Relaxed structures from a DFT study of these cases:
- tricarbonyl(trimethylenemethane)ruthenium adsorbed on a full inhibitor layer of butyltrihydroxysilane (bound by Si(nBu)(OH)3 → SiC4H11O3* + H*; 2.8 per nm²) on methylated amorphous SiO2 (a model of SiOCH), with 2.8 Si-CH3 and 1.4 OH per nm²
- the reaction [C4H11O3Si]* + Ru(tmm)(CO)3 → [C4H11O3Si]Ru(tmm)(CO)2* + CO (Ru(tmm)(CO)3 = tricarbonyl(trimethylenemethane)ruthenium) at a full inhibitor layer of butyltrihydroxysilane (bound by Si(nBu)(OH)3 → SiC4H11O3* + H*; 2.8 per nm²) on methylated amorphous SiO2 (a model of SiOCH), with 2.8 Si-CH3 and 1.4 OH per nm²
- the reaction O-H* + Ru(tmm)(CO)3 → O-Ru(CO)3(tmm·H)* (Ru(tmm)(CO)3 = tricarbonyl(trimethylenemethane)ruthenium) at a full inhibitor layer of butyltrihydroxysilane (bound by Si(nBu)(OH)3 → SiC4H11O3* + H*; 2.8 per nm²) on methylated amorphous SiO2 (a model of SiOCH), with 2.8 Si-CH3 and 1.4 OH per nm²
- the reaction Ru(tmm)(CO)3 → Ru(tmm)(CO)2* + CO (Ru(tmm)(CO)3 = tricarbonyl(trimethylenemethane)ruthenium) at a full inhibitor layer of butyltrihydroxysilane (bound by Si(nBu)(OH)3 → SiC4H11O3* + H*; 2.8 per nm²) on methylated amorphous SiO2 (a model of SiOCH), with 2.8 Si-CH3 and 1.4 OH per nm²
- tricarbonyl(trimethylenemethane)ruthenium adsorbed on a full inhibitor layer of butyltrihydroxysilane (bound by Si(nBu)(OH)3 → SiC4H11O3* + H*; 2.8 per nm²), less one molecule per cell, on methylated amorphous SiO2 (a model of SiOCH), with 2.8 Si-CH3 and 1.4 OH per nm²
- the reaction O-H* + Ru(tmm)(CO)3 → O-Ru(CO)3(tmm·H)* (Ru(tmm)(CO)3 = tricarbonyl(trimethylenemethane)ruthenium) at a full inhibitor layer of butyltrihydroxysilane (bound by Si(nBu)(OH)3 → SiC4H11O3* + H*; 2.8 per nm²), less one molecule per cell, on methylated amorphous SiO2 (a model of SiOCH), with 2.8 Si-CH3 and 1.4 OH per nm²
- the reaction [C4H11O3Si]* + Ru(tmm)(CO)3 → [C4H11O3Si]Ru(tmm)(CO)2* + CO (Ru(tmm)(CO)3 = tricarbonyl(trimethylenemethane)ruthenium) at a full inhibitor layer of butyltrihydroxysilane (bound by Si(nBu)(OH)3 → SiC4H11O3* + H*; 2.8 per nm²), less one molecule per cell, on methylated amorphous SiO2 (a model of SiOCH), with 2.8 Si-CH3 and 1.4 OH per nm²
- the reaction Ru(tmm)(CO)3 → Ru(tmm)(CO)2* + CO (Ru(tmm)(CO)3 = tricarbonyl(trimethylenemethane)ruthenium) at a full inhibitor layer of butyltrihydroxysilane (bound by Si(nBu)(OH)3 → SiC4H11O3* + H*; 2.8 per nm²), less one molecule per cell, on methylated amorphous SiO2 (a model of SiOCH), with 2.8 Si-CH3 and 1.4 OH per nm²

They can include metastable forms and reference structures, such as a clean host or a free molecule. Learned potentials proposed many of the starting structures, and made any amorphous part.

A slab (C20H68O68Si33), relaxed in r2SCAN+rVV10 with the first 34 atoms held:
189
Lattice="12.0481 0 0 -0.1842 12.0409 0 0 0 30" pbc="T T F"
H 6.495 8.504 6
H 1.397 2.37 6.221
H 5.891 4.253 6.189
H 11.44 11.547 6.236
O 0.269 11.591 6.618
O 0.771 2.226 6.933
O 8.161 3.645 7.092
H 10.633 4.226 7.212
Si 6.606 3.958 7.436
Si 6.571 8.685 7.449
Si 0.771 0.764 7.654
O 7.192 10.182 7.744
H 2.94 4.14 7.884
Si 9.444 3.98 8.027
O 5.941 2.668 8.148
O 7.549 7.546 8.092
O 5.076 8.57 8.086
O 2.237 0.405 8.21
O 6.488 5.182 8.481
O 9.145 0.083 8.704
O 11.695 0.874 8.784
O 9.067 5.368 8.81
O 3.884 10.753 8.875
O 9.703 2.679 8.951
Si 7.654 6.183 8.968
Si 7.948 10.878 9.001
Si 3.326 0.06 9.346
Si 10.2 1.178 9.301
Si 4.285 9.267 9.312
O 8.806 9.659 9.647
O 2.968 8.441 9.835
O 6.863 11.426 10.101
O 5.329 9.28 10.562
O 2.308 11.819 10.685
Si 2.956 4.257 9.346
O 4.454 1.169 9.648
Si 5.332 2.52 9.637
O 2.868 5.843 9.557
O 4.354 3.749 9.987
O 1.779 3.447 10.124
O 7.322 6.477 10.508
Si 2.883 7.036 10.615
O 6.547 2.601 10.687
O 10.225 1.069 10.916
Si 9.192 9.507 11.225
O 1.513 6.982 11.443
O 11.655 3.149 11.493
O 4.233 7 11.528
O 10.71 9.929 11.489
Si 1.211 3.23 11.637
Si 7.092 11.543 11.715
O 8.965 3.238 11.771
O 9.029 7.98 11.752
Si 10.34 2.331 11.94
Si 5.046 8.368 11.903
Si 7.511 2.507 11.976
Si 7.709 7.057 11.953
Si 1.954 0.215 12.143
O 8.184 10.42 12.094
O 7.843 0.944 12.17
O 1.869 1.855 12.26
H 10.907 6.829 12.308
O 0.294 11.687 12.411
O 1.55 4.567 12.512
O 6.468 7.921 12.545
H 8.563 5.101 12.618
O 11.37 6.033 12.593
O 5.786 11.357 12.645
Si 0.937 6.071 12.656
Si 11.492 10.38 12.832
H 4.098 4.035 12.886
O 4.072 9.188 12.877
O 8.063 5.853 12.977
O 0.385 9.117 13.245
O 6.85 3.14 13.286
O 2.706 11.52 13.256
O 10.466 1.887 13.473
Si 3.422 10.214 13.936
C 4.285 4.037 13.961
O 1.487 6.843 14.003
O 10.437 10.691 14.012
O 5.14 1.317 14.157
H 4.584 5.048 14.247
Si 5.651 11.885 14.216
Si 5.634 2.866 14.354
H 3.348 3.803 14.468
Si 1.122 8.375 14.478
O 11.868 3.751 14.672
H 8.161 5.601 14.684
O 2.418 9.301 14.826
H 8.017 0.715 14.93
Si 10.842 2.53 14.923
H 8.668 8.544 14.88
O 4.573 10.843 14.879
H 10.853 10.931 14.853
H 7.837 10.996 14.866
C 7.236 11.866 15.139
H 2.6 1.104 15.165
H 2.807 6.252 15.335
H 0.416 3.966 15.421
H 9.137 3.892 15.613
O 8.365 5.42 15.623
H 7.061 8.242 15.566
O 9.485 2.974 15.69
O 11.502 1.354 15.807
O 6.228 3.031 15.832
O 0.23 8.302 15.802
C 8.128 8.292 15.796
O 2.171 1.418 15.97
O 0.483 11.204 15.97
O 3.142 6.196 16.24
H 7.05 11.835 16.215
H 1.096 10.531 16.28
Si 0.771 0.717 16.493
H 2.168 3.293 16.545
Si 8.746 6.724 16.544
H 8.276 9.121 16.494
O 1.581 4.039 16.742
O 10.351 6.771 16.737
H 8.565 2.404 17.07
Si 11.749 7.482 17.122
Si 2.142 5.485 17.318
H 5.032 0.828 17.386
Si 6.402 2.815 17.44
O 0.76 6.325 17.492
H 6.655 5.016 17.723
O 7.885 2.234 17.75
O 8.033 6.42 17.976
C 5.148 1.635 18.121
O 6.141 4.293 18.118
H 4.17 2.133 18.161
H 10.88 9.504 18.213
C 0.714 0.909 18.322
H 4.685 6.699 18.448
H 2.631 8.091 18.403
C 11.562 8.696 18.491
H 11.756 0.623 18.649
H 0.813 1.978 18.552
H 2.775 0.379 18.682
H 0.478 9.145 18.738
H 3.712 4.472 18.866
C 3.065 5.353 18.911
H 4.753 9.262 18.9
H 1.474 11.083 18.87
C 1.788 0.113 19.072
C 3.929 6.585 19.232
H 6.487 0.579 19.449
C 3.142 7.886 19.351
H 11.181 8.203 19.386
C 5.495 1.042 19.494
H 7.005 8.732 19.476
Si 8.2 6.625 19.607
H 4.792 0.237 19.739
H 6.677 5.002 19.731
H 2.344 5.167 19.718
H 8.716 9.003 19.747
C 4.029 9.074 19.698
H 3.447 9.988 19.833
O 9.743 6.307 20.06
H 2.355 7.769 20.106
C 7.865 8.384 20.06
H 9.979 5.381 20.158
H 4.479 6.413 20.163
O 7.173 5.592 20.324
H 6.213 2.849 20.43
C 1.767 0.331 20.584
C 5.472 2.066 20.624
H 4.495 2.566 20.636
H 4.586 8.893 20.621
H 1.89 1.401 20.789
H 11.66 0.343 20.902
H 0.171 10.791 21.039
H 2.453 11.875 21.027
H 6.511 10.437 21.301
C 0.315 11.854 21.252
C 7.589 8.593 21.553
H 8.211 10.648 21.668
H 6.726 7.984 21.847
C 7.328 10.049 21.922
H 6.746 0.983 21.998
C 5.752 1.437 21.98
H 8.433 8.219 22.144
H 5.029 0.649 22.207
H 0.362 11.974 22.335
H 5.708 2.176 22.783
C 6.985 10.221 23.395
H 6.075 9.67 23.648
H 6.822 11.268 23.655
H 7.787 9.839 24.031

A slab (C27H74O71RuSi33), relaxed in r2SCAN+rVV10 with the first 34 atoms held:
206
Lattice="12.0481 0 0 -0.1842 12.0409 0 0 0 35" pbc="T T F"
H 6.495 8.504 6
H 1.397 2.37 6.221
H 5.891 4.253 6.189
H 11.44 11.547 6.236
O 0.269 11.591 6.618
O 0.771 2.226 6.933
O 8.161 3.645 7.092
H 10.633 4.226 7.212
Si 6.606 3.958 7.436
Si 6.571 8.685 7.449
Si 0.771 0.764 7.654
O 7.192 10.182 7.743
H 2.94 4.14 7.884
Si 9.444 3.98 8.027
O 5.941 2.668 8.147
O 7.549 7.546 8.092
O 5.076 8.57 8.086
O 2.237 0.405 8.21
O 6.488 5.182 8.481
O 9.145 0.083 8.704
O 11.695 0.874 8.784
O 9.067 5.368 8.81
O 3.884 10.753 8.875
O 9.703 2.679 8.951
Si 7.654 6.183 8.968
Si 7.948 10.878 9.001
Si 3.326 0.06 9.346
Si 10.2 1.178 9.301
Si 4.285 9.267 9.312
O 8.806 9.659 9.647
O 2.968 8.441 9.835
O 6.863 11.426 10.101
O 5.329 9.28 10.562
O 2.308 11.819 10.685
Si 2.914 4.259 9.355
Si 5.33 2.519 9.636
O 2.853 5.844 9.583
O 4.467 1.159 9.651
O 4.319 3.729 9.959
O 1.72 3.498 10.171
O 7.366 6.45 10.525
Si 2.884 7.046 10.634
O 6.533 2.635 10.711
O 10.198 1.028 10.924
Si 9.184 9.527 11.228
O 1.529 7.004 11.486
O 4.24 7.011 11.538
O 10.695 9.986 11.47
O 11.635 2.995 11.662
Si 1.175 3.216 11.689
O 9.061 7.992 11.75
Si 7.058 11.555 11.706
O 8.989 3.186 11.869
Si 5.087 8.362 11.899
Si 7.509 2.511 11.996
Si 7.756 7.044 11.967
Si 1.97 0.231 12.141
Si 10.3 2.198 12.067
O 8.131 10.407 12.099
O 7.844 0.941 12.153
H 3.965 3.698 12.195
H 10.783 6.898 12.174
O 1.936 1.874 12.259
O 11.242 6.068 12.359
O 0.28 11.766 12.381
O 6.503 7.9 12.531
O 1.367 4.581 12.57
Si 0.789 6.103 12.614
O 5.701 11.475 12.575
Si 11.456 10.483 12.819
H 8.783 5.256 12.876
O 4.211 9.239 12.882
O 8.094 5.909 13.071
C 4.138 4.008 13.221
H 4.471 5.049 13.203
O 2.719 11.461 13.18
O 6.83 3.101 13.325
O 0.277 9.213 13.311
O 10.319 1.656 13.61
H 3.205 3.956 13.778
Si 3.436 10.198 13.916
H 10.082 11.788 13.912
O 1.186 6.848 14.019
O 10.412 10.878 13.985
Si 5.382 3.014 14.085
Si 5.559 11.991 14.145
O 4.994 1.41 14.151
Si 1.079 8.422 14.468
H 7.863 11.311 14.565
O 2.523 9.102 14.667
H 8.153 9.066 14.71
H 7.835 0.992 14.889
O 11.238 3.716 14.857
H 7.783 6.018 14.903
O 4.548 10.918 14.858
C 7.366 0.014 14.975
H 3.343 1.338 15.006
Si 10.776 2.18 15.142
H 2.756 6.1 15.169
H -0.059 3.999 15.407
O 2.587 1.692 15.498
O 0.009 1.3 15.612
O 5.47 3.627 15.564
O 1.444 11.269 15.626
C 7.957 9.027 15.785
O 7.733 6.176 15.862
O 0.35 8.547 15.898
H 6.885 9.167 15.941
H 7.041 11.837 16.029
O 2.974 6.023 16.104
H 1.038 10.549 16.122
Si 1.428 0.749 16.168
O 9.613 1.997 16.237
H 2.137 3.319 16.16
O 10.135 7.265 16.222
H 8.485 9.869 16.231
Si 8.545 7.449 16.502
H 8.034 2.453 16.571
O 1.454 3.874 16.579
O 0.345 6.115 16.86
Si 11.589 7.516 16.884
H 10.369 4.372 16.965
H 6.736 5.442 17.006
O 10.864 10.794 16.97
O 7.196 2.386 17.089
Si 5.939 3.402 17.105
Si 1.8 5.409 17.057
C 10.419 11.752 17.401
H 4.359 1.696 17.57
H 8.707 4.491 17.588
H 2.815 7.994 17.564
O 6.302 4.886 17.694
H 5.29 8.293 17.764
C 9.758 4.442 17.858
C 1.57 0.761 18.023
C 4.652 2.586 18.141
H -0.039 3.002 18.124
O 8.281 7.376 18.091
H 4.422 9.794 18.1
C 8.016 0.271 18.242
H 3.754 3.21 18.185
Ru 9.738 1.162 18.266
H 1.899 1.757 18.339
H 2.04 10.743 18.312
H 0.572 0.65 18.446
H 10.008 5.379 18.365
H 4.374 6.133 18.361
O 6.863 11.736 18.413
H 3.335 11.908 18.406
C 3.305 7.973 18.543
C 4.595 8.777 18.457
C 11.505 8.213 18.588
H 10.725 8.969 18.679
C 2.286 11.747 18.677
C 2.342 5.61 18.822
C 11.276 2.7 18.862
C 10.027 3.37 18.851
H 0.41 8.674 18.858
C 3.561 6.53 18.971
H 6.389 5.866 19.212
H 2.612 8.444 19.25
H 2.556 4.629 19.258
H 11.281 7.433 19.316
H 1.491 6.003 19.392
H 5.087 8.833 19.431
H 6.063 1.689 19.518
H 7.984 3.296 19.49
C 5.082 2.172 19.556
C 8.978 2.896 19.648
H 7.344 9.622 19.563
Si 8.001 7.308 19.694
H 11.691 2.346 19.801
C 10.113 0.375 19.896
H 4.397 1.407 19.935
O 6.67 6.418 19.967
H 3.92 6.522 20.005
H 5.817 4.09 20.234
C 2.134 11.786 20.199
C 7.856 9.036 20.332
H 8.87 9.45 20.413
H 2.394 0.788 20.53
O 9.279 6.589 20.451
H 1.116 11.468 20.457
H 9.166 2.469 20.627
C 5.138 3.304 20.572
H 4.152 3.777 20.65
H 9.117 5.683 20.725
H 3.045 9.88 20.719
H 4.169 11.234 20.71
O 10.229 11.92 20.884
C 3.145 10.94 20.959
H 6.52 11.23 21.287
H 6.119 8.769 21.588
C 7.123 9.203 21.666
H 6.57 2.345 21.888
C 5.578 2.805 21.942
H 3.018 11.05 22.037
C 7.003 10.663 22.093
H 8.008 11.086 22.206
H 4.891 2.044 22.322
H 7.636 8.637 22.451
H 5.624 3.614 22.672
H 5.211 10.436 23.288
C 6.221 10.84 23.387
H 6.133 11.892 23.664
H 6.707 10.316 24.212

A slab (C27H74O71RuSi33), relaxed in r2SCAN+rVV10 with the first 34 atoms held:
206
Lattice="12.0481 0 0 -0.1842 12.0409 0 0 0 35" pbc="T T F"
H 6.495 8.504 6
H 1.397 2.37 6.221
H 5.891 4.253 6.189
H 11.44 11.547 6.236
O 0.269 11.591 6.618
O 0.771 2.226 6.933
O 8.161 3.645 7.092
H 10.633 4.226 7.212
Si 6.606 3.958 7.436
Si 6.571 8.685 7.449
Si 0.771 0.764 7.654
O 7.192 10.182 7.743
H 2.94 4.14 7.884
Si 9.444 3.98 8.027
O 5.941 2.668 8.147
O 7.549 7.546 8.092
O 5.076 8.57 8.086
O 2.237 0.405 8.21
O 6.488 5.182 8.481
O 9.145 0.083 8.704
O 11.695 0.874 8.784
O 9.067 5.368 8.81
O 3.884 10.753 8.875
O 9.703 2.679 8.951
Si 7.654 6.183 8.968
Si 7.948 10.878 9.001
Si 3.326 0.06 9.346
Si 10.2 1.178 9.301
Si 4.285 9.267 9.312
O 8.806 9.659 9.647
O 2.968 8.441 9.835
O 6.863 11.426 10.101
O 5.329 9.28 10.562
O 2.308 11.819 10.685
Si 2.913 4.259 9.354
Si 5.329 2.519 9.636
O 2.85 5.844 9.585
O 4.466 1.16 9.651
O 4.32 3.731 9.957
O 1.721 3.496 10.171
O 7.367 6.45 10.525
Si 2.884 7.046 10.635
O 6.532 2.636 10.712
O 10.199 1.029 10.924
Si 9.183 9.526 11.228
O 1.531 7.006 11.491
O 4.242 7.01 11.537
O 10.695 9.985 11.47
O 11.634 2.997 11.66
Si 1.175 3.215 11.689
O 9.061 7.992 11.75
Si 7.058 11.555 11.706
O 8.989 3.186 11.87
Si 5.088 8.362 11.899
Si 7.509 2.51 11.996
Si 7.756 7.043 11.968
Si 1.971 0.231 12.141
Si 10.301 2.199 12.066
O 8.131 10.407 12.099
O 7.846 0.941 12.151
H 3.966 3.686 12.191
H 10.786 6.899 12.177
O 1.934 1.873 12.26
O 11.244 6.069 12.362
O 0.282 11.762 12.382
O 6.504 7.9 12.531
O 1.369 4.581 12.569
Si 0.791 6.103 12.617
O 5.702 11.477 12.575
Si 11.456 10.48 12.819
H 8.781 5.254 12.875
O 4.211 9.239 12.881
O 8.094 5.908 13.071
C 4.136 3.997 13.217
H 4.46 5.041 13.199
O 2.721 11.463 13.181
O 6.831 3.099 13.327
O 0.276 9.21 13.312
O 10.322 1.655 13.608
H 3.202 3.939 13.772
Si 3.438 10.199 13.916
H 10.081 11.785 13.912
O 1.188 6.846 14.023
O 10.412 10.876 13.985
Si 5.383 3.012 14.085
Si 5.563 11.988 14.147
O 4.998 1.408 14.161
Si 1.079 8.421 14.47
H 7.864 11.298 14.562
O 2.523 9.103 14.665
H 8.163 9.074 14.731
H 7.845 0.982 14.876
O 11.244 3.715 14.852
H 7.788 6.02 14.904
O 4.551 10.914 14.859
C 7.373 0.007 14.971
H 3.353 1.343 15.013
Si 10.783 2.18 15.139
H 2.771 6.123 15.192
H -0.05 3.998 15.398
O 2.593 1.697 15.502
O 0.017 1.299 15.607
O 5.464 3.634 15.562
O 1.46 11.273 15.637
C 7.958 9.026 15.804
O 7.739 6.174 15.864
O 0.352 8.548 15.9
H 6.884 9.16 15.953
H 7.052 11.839 16.027
H 2.142 3.328 16.149
O 2.978 6.046 16.129
H 1.053 10.551 16.131
Si 1.435 0.754 16.171
O 9.621 1.998 16.234
O 10.139 7.265 16.232
H 8.479 9.867 16.261
Si 8.549 7.445 16.511
H 8.049 2.45 16.555
O 1.456 3.887 16.56
O 0.35 6.123 16.88
Si 11.592 7.524 16.892
H 10.385 4.372 16.963
H 6.742 5.437 17.011
O 10.871 10.803 16.963
O 7.204 2.382 17.064
Si 5.947 3.396 17.098
Si 1.802 5.412 17.066
C 10.426 11.759 17.397
H 4.389 1.674 17.567
H 8.722 4.506 17.579
H 2.817 7.988 17.637
O 6.31 4.877 17.697
C 9.771 4.447 17.854
H 5.286 8.306 17.86
C 1.57 0.775 18.026
C 4.673 2.565 18.139
H -0.035 3.006 18.132
O 8.284 7.361 18.099
C 8.021 0.267 18.236
H 3.767 3.177 18.191
Ru 9.741 1.165 18.263
H 1.9 1.773 18.335
H 4.406 9.786 18.253
H 0.571 0.67 18.449
H 10.028 5.381 18.362
H 4.373 6.109 18.391
H 2.02 10.757 18.353
O 6.872 11.727 18.411
H 3.33 11.91 18.405
C 3.299 7.943 18.62
C 11.506 8.237 18.59
C 4.585 8.757 18.569
H 10.717 8.984 18.676
C 2.282 11.767 18.692
C 10.027 3.374 18.848
C 2.339 5.576 18.836
C 11.277 2.702 18.865
H 0.406 8.712 18.852
C 3.559 6.491 19.01
H 6.412 5.839 19.223
H 2.546 4.586 19.255
H 11.294 7.461 19.328
H 2.597 8.388 19.334
H 1.487 5.963 19.41
H 6.127 1.726 19.51
C 5.122 2.154 19.55
H 7.981 3.309 19.473
H 5.071 8.778 19.546
C 8.972 2.903 19.638
H 7.306 9.591 19.574
Si 8.013 7.292 19.704
H 11.688 2.35 19.807
C 10.116 0.379 19.894
H 4.479 1.349 19.915
O 6.697 6.381 19.983
H 3.917 6.456 20.044
C 2.146 11.841 20.214
H 5.757 4.097 20.259
C 7.848 9.021 20.335
H 8.854 9.457 20.388
H 2.451 0.846 20.523
O 9.303 6.594 20.459
H 1.12 11.568 20.487
H 9.152 2.475 20.618
C 5.114 3.274 20.581
H 4.105 3.696 20.658
H 9.154 5.687 20.737
H 4.162 11.221 20.725
H 2.988 9.912 20.759
O 10.235 11.922 20.88
C 3.13 10.97 20.983
H 6.479 11.188 21.286
H 6.153 8.718 21.639
C 7.144 9.185 21.685
H 6.577 2.36 21.894
C 5.567 2.778 21.947
C 6.989 10.647 22.094
H 3.012 11.102 22.06
H 7.982 11.1 22.186
H 4.909 1.985 22.314
H 7.695 8.646 22.464
H 5.576 3.579 22.687
H 5.218 10.388 23.313
C 6.218 10.82 23.395
H 6.106 11.873 23.66
H 6.728 10.319 24.221

A slab (C20H68O68Si33), relaxed in r2SCAN+rVV10 with the first 34 atoms held:
189
Lattice="12.0481 0 0 -0.1842 12.0409 0 0 0 30" pbc="T T F"
H 6.495 8.504 6
H 1.397 2.37 6.221
H 5.891 4.253 6.189
H 11.44 11.547 6.236
O 0.269 11.591 6.618
O 0.771 2.226 6.933
O 8.161 3.645 7.092
H 10.633 4.226 7.212
Si 6.606 3.958 7.436
Si 6.571 8.685 7.449
Si 0.771 0.764 7.654
O 7.192 10.182 7.744
H 2.94 4.14 7.884
Si 9.444 3.98 8.027
O 5.941 2.668 8.148
O 7.549 7.546 8.092
O 5.076 8.57 8.086
O 2.237 0.405 8.21
O 6.488 5.182 8.481
O 9.145 0.083 8.704
O 11.695 0.874 8.784
O 9.067 5.368 8.81
O 3.884 10.753 8.875
O 9.703 2.679 8.951
Si 7.654 6.183 8.968
Si 7.948 10.878 9.001
Si 3.326 0.06 9.346
Si 10.2 1.178 9.301
Si 4.285 9.267 9.312
O 8.806 9.659 9.647
O 2.968 8.441 9.835
O 6.863 11.426 10.101
O 5.329 9.28 10.562
O 2.308 11.819 10.685
Si 2.918 4.256 9.352
O 4.459 1.167 9.649
Si 5.323 2.528 9.64
O 2.819 5.841 9.573
O 4.321 3.743 9.977
O 1.732 3.469 10.149
O 7.365 6.458 10.525
Si 2.899 7.039 10.625
O 6.517 2.639 10.721
O 10.204 1.036 10.913
Si 9.226 9.516 11.214
O 1.565 7.019 11.514
O 4.281 6.977 11.488
O 10.746 9.945 11.47
O 11.621 3.093 11.58
Si 1.177 3.228 11.666
O 9.063 7.995 11.749
Si 7.099 11.529 11.712
O 8.957 3.207 11.819
Si 5.075 8.35 11.89
Si 10.301 2.266 11.973
Si 7.479 2.52 12.014
Si 7.751 7.058 11.968
O 8.246 10.459 12.084
Si 1.985 0.22 12.153
O 7.786 0.947 12.185
O 1.855 1.854 12.259
H 10.872 6.886 12.346
O 11.34 6.06 12.519
O 6.503 7.933 12.528
O 0.355 11.629 12.461
H 4.057 3.633 12.625
O 1.472 4.573 12.551
Si 0.9 6.096 12.666
O 5.822 11.261 12.654
H 8.617 5.153 12.755
O 4.085 9.136 12.867
Si 11.469 10.384 12.857
O 8.104 5.917 13.059
O 2.817 11.54 13.179
O 6.863 3.156 13.348
O 0.138 9.035 13.396
O 10.375 1.683 13.48
C 4.174 3.817 13.695
H 4.361 4.886 13.821
Si 3.437 10.214 13.874
O 10.451 10.806 14.046
H 10.184 11.736 14.04
O 1.378 6.833 14.064
O 5.278 1.24 14.174
H 3.24 3.576 14.199
Si 5.707 11.785 14.227
Si 5.576 2.835 14.325
Si 1.076 8.385 14.539
O 11.476 3.7 14.716
O 2.357 9.352 14.695
H 8.155 0.409 14.849
O 4.578 10.783 14.868
Si 10.582 2.38 14.96
H 8.361 5.765 14.971
H 7.761 10.696 15.001
H 6.067 8.34 15.173
C 7.28 11.664 15.159
H 1.914 5.508 15.305
H 4.398 6.585 15.318
H 11.361 4.433 15.366
O 9.144 2.694 15.65
H 8.804 3.616 15.596
O 11.308 1.238 15.833
O 8.522 5.324 15.82
O 5.933 3.159 15.864
O 1.536 0.037 16.031
O 2.168 4.923 16.037
H 3.75 8.07 15.98
O 0.405 8.321 15.988
H 10.223 10.165 15.957
C 4.482 7.28 16.161
C 5.877 7.901 16.158
H 7.111 11.783 16.232
H 2.469 0.049 16.268
H 1.426 3.166 16.332
H 6.619 7.107 16.292
H 4.858 0.422 16.644
O 10.994 5.548 16.564
Si 0.546 1.079 16.823
O 9.975 10.18 16.892
Si 9.458 5.983 16.997
O 9.29 7.604 16.991
H 8.065 2.151 17.093
O 1.278 2.533 17.056
H 11.742 5.795 17.13
H 7.039 9.447 17.126
H 5.304 9.746 17.142
C 6.065 8.966 17.227
H 3.672 1.549 17.272
Si 5.88 2.524 17.385
C 4.665 1.115 17.466
Si 2.542 5.64 17.47
C 4.152 6.54 17.462
H 2.915 9.404 17.53
H 4.926 5.79 17.648
Si 0.772 8.181 17.58
O 7.388 2.063 17.784
O 1.277 6.641 17.827
Si 9.919 8.86 17.835
H 1.586 10.4 18.128
H 6.009 8.541 18.232
C 2.02 9.4 18.154
H 2.083 3.638 18.301
H 4.184 7.224 18.317
O 11.409 8.37 18.342
H 10.018 1.226 18.43
O 5.424 3.668 18.448
C 0.015 0.544 18.505
O 2.632 4.409 18.54
H 6.87 5.601 18.474
H 11.572 11.535 18.484
H 4.472 3.805 18.583
H 8.931 4.186 18.557
C 8.993 5.278 18.633
H 3.843 11.465 18.65
C 4.634 0.328 18.786
H 11.153 2.476 18.906
C 10.913 1.412 19.035
H 5.459 12.016 19.029
H 0.879 0.608 19.18
C 7.674 5.84 19.174
H 7.725 6.932 19.224
H 2.319 9.183 19.182
H 7.958 9.525 19.202
H 9.812 5.485 19.336
C 9.014 9.324 19.368
H 3.116 1.56 19.681
H 9.469 10.236 19.763
C 4.072 1.104 19.973
H 9.109 8.551 20.131
H 4.737 1.935 20.224
H 8.52 1.801 20.365
H 5.166 5.619 20.375
C 10.584 1.16 20.501
H 7.216 4.205 20.48
C 7.297 5.294 20.544
H 10.371 0.095 20.643
H 9.624 3.061 20.899
C 9.403 1.994 20.978
C 5.985 5.879 21.049
H 2.977 11.448 20.971
H 11.47 1.374 21.11
H 6.038 6.971 21.106
C 3.864 0.216 21.191
H 8.103 5.511 21.256
H 4.622 11.799 21.504
H 3.47 0.779 22.039
H 9.153 1.783 22.019
H 5.73 5.507 22.042
